Relaxed structures from a DFT study of PH3 adsorbed on bare wurtzite ZnO(10-10)

They can include metastable forms and reference structures, such as a clean host or a free molecule. Learned potentials proposed many of the starting structures, and made any amorphous part.

A slab (H3O64PZn64), relaxed in r2SCAN+rVV10 with the first 64 atoms held:
132
Lattice="12.9027 0 0 0 10.3924 0 0 0 26" pbc="T T F"
O 1.611 1.972 5
O 4.837 1.972 5
O 8.062 1.972 5
O 11.288 1.972 5
O 1.611 7.168 5
O 4.837 7.168 5
O 8.062 7.168 5
O 11.288 7.168 5
Zn 1.607 0.163 5.344
Zn 4.833 0.163 5.344
Zn 8.059 0.163 5.344
Zn 11.284 0.163 5.344
Zn 1.607 5.359 5.344
Zn 4.833 5.359 5.344
Zn 8.059 5.359 5.344
Zn 11.284 5.359 5.344
Zn 3.224 2.578 5.815
Zn 6.45 2.578 5.815
Zn 9.675 2.578 5.815
Zn 12.901 2.578 5.815
Zn 3.224 7.774 5.815
Zn 6.45 7.774 5.815
Zn 9.675 7.774 5.815
Zn 12.901 7.774 5.815
O 3.22 4.541 5.964
O 6.446 4.541 5.964
O 9.671 4.541 5.964
O 12.897 4.541 5.964
O 3.22 9.737 5.964
O 6.446 9.737 5.964
O 9.671 9.737 5.964
O 12.897 9.737 5.964
O 0.003 1.941 7.765
O 3.228 1.941 7.765
O 6.454 1.941 7.765
O 9.68 1.941 7.765
O 0.003 7.137 7.765
O 3.228 7.137 7.765
O 6.454 7.137 7.765
O 9.68 7.137 7.765
Zn -0.001 5.179 7.878
Zn 3.225 5.179 7.878
Zn 6.45 5.179 7.878
Zn 9.676 5.179 7.878
Zn -0.001 10.376 7.878
Zn 3.225 10.376 7.878
Zn 6.45 10.376 7.878
Zn 9.676 10.376 7.878
Zn 1.616 2.556 8.675
Zn 4.841 2.556 8.675
Zn 8.067 2.556 8.675
Zn 11.293 2.556 8.675
Zn 1.616 7.752 8.675
Zn 4.841 7.752 8.675
Zn 8.067 7.752 8.675
Zn 11.293 7.752 8.675
O 1.612 4.53 8.758
O 4.838 4.53 8.758
O 8.064 4.53 8.758
O 11.289 4.53 8.758
O 1.612 9.726 8.758
O 4.838 9.726 8.758
O 8.064 9.726 8.758
O 11.289 9.726 8.758
O 1.614 1.932 10.556
O 4.844 1.931 10.558
O 8.066 1.934 10.561
O 11.287 1.931 10.558
Zn 1.613 5.156 10.634
Zn 4.836 5.165 10.638
Zn 8.065 5.154 10.645
Zn 11.294 5.164 10.638
O 1.614 7.123 10.55
O 4.822 7.136 10.565
O 8.066 7.128 10.56
O 11.309 7.136 10.565
Zn 1.613 10.349 10.638
Zn 4.843 10.346 10.64
Zn 11.287 10.346 10.64
Zn 8.065 10.35 10.642
Zn 0 2.563 11.439
Zn 3.228 2.563 11.439
Zn 6.452 2.587 11.437
Zn 9.679 2.587 11.437
Zn 6.445 7.773 11.432
Zn 9.687 7.773 11.432
O 0.003 4.525 11.548
O 3.224 4.525 11.547
Zn 0.032 7.788 11.471
Zn 3.197 7.788 11.471
O 3.229 9.747 11.544
O 12.901 9.747 11.544
O 6.447 4.545 11.559
O 9.683 4.545 11.559
O 6.455 9.733 11.554
O 9.675 9.733 11.554
O 0.014 1.929 13.357
O 3.215 1.929 13.357
O 6.45 1.951 13.353
O 9.681 1.951 13.353
O 6.45 7.141 13.351
O 9.682 7.141 13.351
O 0.02 7.153 13.354
O 3.209 7.153 13.354
Zn 3.234 5.198 13.456
Zn 6.441 5.178 13.51
Zn 9.689 5.178 13.51
Zn 12.897 5.198 13.457
Zn 0.031 10.336 13.498
Zn 3.197 10.336 13.498
Zn 6.449 10.377 13.499
Zn 9.682 10.377 13.499
Zn 4.826 7.97 13.937
Zn 11.306 7.97 13.937
Zn 1.614 2.778 13.952
Zn 4.827 2.758 13.96
Zn 8.066 2.771 13.961
Zn 11.304 2.757 13.96
Zn 8.066 7.967 13.952
O 1.614 4.59 14.327
O 4.82 4.567 14.33
O 8.065 4.578 14.321
O 11.311 4.567 14.33
Zn 1.614 7.819 14.342
O 1.614 9.694 14.31
O 4.835 9.774 14.318
O 8.065 9.773 14.316
O 11.295 9.775 14.318
P 1.618 6.522 16.344
H 0.534 5.662 16.582
H 2.705 5.663 16.575
H 1.622 7.23 17.568

A slab (H3O64PZn64), relaxed in r2SCAN+rVV10 with the first 64 atoms held:
132
Lattice="12.9027 0 0 0 10.3924 0 0 0 26" pbc="T T F"
O 1.611 1.972 5
O 4.837 1.972 5
O 8.062 1.972 5
O 11.288 1.972 5
O 1.611 7.168 5
O 4.837 7.168 5
O 8.062 7.168 5
O 11.288 7.168 5
Zn 1.607 0.163 5.344
Zn 4.833 0.163 5.344
Zn 8.059 0.163 5.344
Zn 11.284 0.163 5.344
Zn 1.607 5.359 5.344
Zn 4.833 5.359 5.344
Zn 8.059 5.359 5.344
Zn 11.284 5.359 5.344
Zn 3.224 2.578 5.815
Zn 6.45 2.578 5.815
Zn 9.675 2.578 5.815
Zn 12.901 2.578 5.815
Zn 3.224 7.774 5.815
Zn 6.45 7.774 5.815
Zn 9.675 7.774 5.815
Zn 12.901 7.774 5.815
O 3.22 4.541 5.964
O 6.446 4.541 5.964
O 9.671 4.541 5.964
O 12.897 4.541 5.964
O 3.22 9.737 5.964
O 6.446 9.737 5.964
O 9.671 9.737 5.964
O 12.897 9.737 5.964
O 0.003 1.941 7.765
O 3.228 1.941 7.765
O 6.454 1.941 7.765
O 9.68 1.941 7.765
O 0.003 7.137 7.765
O 3.228 7.137 7.765
O 6.454 7.137 7.765
O 9.68 7.137 7.765
Zn -0.001 5.179 7.878
Zn 3.225 5.179 7.878
Zn 6.45 5.179 7.878
Zn 9.676 5.179 7.878
Zn -0.001 10.376 7.878
Zn 3.225 10.376 7.878
Zn 6.45 10.376 7.878
Zn 9.676 10.376 7.878
Zn 1.616 2.556 8.675
Zn 4.841 2.556 8.675
Zn 8.067 2.556 8.675
Zn 11.293 2.556 8.675
Zn 1.616 7.752 8.675
Zn 4.841 7.752 8.675
Zn 8.067 7.752 8.675
Zn 11.293 7.752 8.675
O 1.612 4.53 8.758
O 4.838 4.53 8.758
O 8.064 4.53 8.758
O 11.289 4.53 8.758
O 1.612 9.726 8.758
O 4.838 9.726 8.758
O 8.064 9.726 8.758
O 11.289 9.726 8.758
O 1.632 1.939 10.565
O 4.84 1.927 10.55
O 8.048 1.94 10.565
O 11.291 1.931 10.56
Zn 1.61 5.15 10.64
Zn 4.839 5.152 10.638
Zn 8.069 5.15 10.64
Zn 11.29 5.154 10.642
O 1.61 7.127 10.559
O 4.84 7.128 10.556
O 8.07 7.127 10.558
O 11.291 7.131 10.561
Zn 11.29 10.35 10.645
Zn 1.617 10.36 10.638
Zn 4.839 10.352 10.634
Zn 8.062 10.361 10.638
Zn 0.009 2.577 11.432
Zn 9.671 2.577 11.432
Zn 0.002 7.783 11.437
Zn 3.226 7.76 11.439
Zn 6.454 7.759 11.439
Zn 9.678 7.783 11.437
Zn 3.257 2.591 11.471
Zn 6.423 2.591 11.471
O 3.224 4.55 11.544
O 6.454 4.55 11.543
O 3.229 9.721 11.548
O 6.45 9.721 11.547
O 9.68 4.536 11.554
O 12.901 4.536 11.554
O 0.006 9.741 11.559
O 9.672 9.741 11.559
O 0.004 1.945 13.351
O 9.676 1.944 13.351
O 3.245 1.957 13.354
O 6.434 1.956 13.353
O 0.004 7.147 13.353
O 3.239 7.125 13.357
O 6.44 7.124 13.357
O 9.675 7.147 13.353
Zn 3.22 0.001 13.457
Zn 6.459 0.001 13.455
Zn 3.256 5.139 13.498
Zn 6.423 5.139 13.498
Zn 0.005 5.18 13.499
Zn 9.674 5.18 13.499
Zn 0.012 10.374 13.51
Zn 9.667 10.374 13.511
Zn 1.629 2.773 13.937
Zn 8.051 2.773 13.936
Zn 11.291 2.771 13.952
Zn 1.627 7.954 13.959
Zn 4.84 7.973 13.952
Zn 8.053 7.954 13.96
Zn 11.291 7.966 13.961
Zn 4.84 2.622 14.342
O 4.84 4.498 14.31
O 1.618 4.578 14.318
O 8.061 4.577 14.317
O 11.291 4.577 14.316
O 1.633 9.763 14.33
O 4.84 9.786 14.327
O 8.045 9.763 14.33
O 11.291 9.774 14.321
P 4.843 1.324 16.345
H 3.76 0.463 16.581
H 5.931 0.467 16.575
H 4.844 2.032 17.569
